Relaxed crystal structures

Sr8Cu3In4N5 (Immm), relaxed in r2SCAN:
{"group": "Immm", "cell": {"a": 3.819, "b": 12.393, "c": 18.948}, "sites": [["Sr", "8l", 0, 0.3482, 0.4019], ["Sr", "8l", 0, 0.352, 0.2109], ["Cu", "2a", 0, 0, 0], ["Cu", "4i", 0, 0, 0.1924], ["In", "4g", 0, 0.35, 0], ["In", "4i", 0, 0, 0.4177], ["N", "2b", 0, 0.5, 0.5], ["N", "8l", 0, 0.1506, 0.1944]]}

Ca2InN (Cmcm), relaxed in r2SCAN:
{"group": "Cmcm", "cell": {"a": 3.484, "b": 20.298, "c": 4.972}, "sites": [["Ca", "4c", 0, 0.1217, 0.25], ["Ca", "4c", 0, 0.281, 0.25], ["In", "4c", 0, 0.4617, 0.25], ["N", "4c", 0, 0.6995, 0.25]]}
